Relaxed structures: In0.5Ga0.5As0.9375P0.0625/InAs0.25P0.75 on InP(001)

Each layer is strained to the substrate's lattice, and an alloy is one quasirandom cell.

A superlattice of the two layers (As29Ga10In38P19), relaxed in r2SCAN:
96
Lattice="8.3226 0 0 0 8.3226 0 0 0 35.4265" pbc="T T T"
Ga 4.155 4.181 0.673
In 0.028 8.265 0.744
In 4.144 8.316 0.7
In 0.01 4.209 0.762
As 6.113 4.164 2.134
As 6.234 0.004 2.242
As 2.214 4.245 2.194
As 2.101 8.225 2.325
In 2.131 2.115 3.731
In 6.189 2.12 3.744
Ga 2.139 6.194 3.697
In 6.194 6.209 3.736
As 0.118 6.134 5.097
As 0.002 2.191 5.228
As 4.049 6.238 5.242
As 4.156 2.073 5.379
Ga 0.043 4.203 6.602
Ga 4.128 4.201 6.645
In 0.037 8.287 6.607
Ga 4.118 8.271 6.663
As 6.258 4.273 7.917
As 2.073 4.173 8.027
As 6.149 8.207 8.027
As 2.169 8.319 8.138
Ga 2.113 2.121 9.42
In 6.206 2.115 9.412
Ga 2.06 6.21 9.437
Ga 6.257 6.201 9.426
P 8.322 6.236 10.673
As 0.108 2.076 10.793
As 4.155 6.136 10.79
As 4.048 2.193 10.915
In 0.04 4.238 12.246
In 0.044 8.235 12.247
Ga 4.11 4.213 12.312
In 4.121 8.283 12.299
As 6.156 4.174 13.653
As 2.153 4.283 13.81
As 6.26 8.321 13.763
As 2.066 8.202 13.898
In 2.084 2.102 15.287
In 6.233 2.123 15.26
Ga 2.091 6.22 15.328
In 6.232 6.21 15.273
As 0.081 6.204 16.745
As 4.171 2.095 16.837
As 8.309 2.115 16.824
As 4.08 6.226 16.756
In 4.189 8.295 18.332
In 8.293 8.302 18.309
In 0.014 4.181 18.402
In 4.146 4.188 18.382
P 6.233 4.185 19.838
As 2.077 8.316 19.847
P 6.243 8.296 19.821
P 2.09 4.172 19.871
In 6.203 2.076 21.272
In 6.241 6.244 21.333
In 2.123 2.117 21.35
In 2.082 6.21 21.378
P 4.183 2.084 22.827
As 8.304 2.084 22.824
P 4.172 6.239 22.815
P 8.311 6.237 22.812
In 4.17 4.172 24.293
In 8.316 4.21 24.328
In 4.165 8.313 24.285
In 8.321 8.272 24.319
P 2.088 4.187 25.77
P 6.236 4.188 25.773
P 2.089 8.296 25.765
P 6.235 8.296 25.769
In 2.076 2.077 27.191
In 6.247 2.082 27.182
In 2.082 6.245 27.281
In 6.241 6.239 27.271
As 4.168 2.086 28.736
P 4.169 6.236 28.734
As 8.317 2.077 28.753
P 8.315 6.245 28.752
In 4.206 8.275 30.227
In 4.168 4.209 30.25
In 8.317 4.203 30.266
In 8.276 8.281 30.276
P 2.089 4.188 31.708
P 6.234 4.175 31.728
As 2.106 8.305 31.758
P 6.214 8.309 31.775
In 2.142 2.148 33.205
In 6.181 2.103 33.208
In 6.22 6.22 33.236
In 2.102 6.183 33.268
As 0.01 2.083 34.687
P 8.316 6.23 34.672
P 4.15 2.189 34.765
P 4.168 6.144 34.751
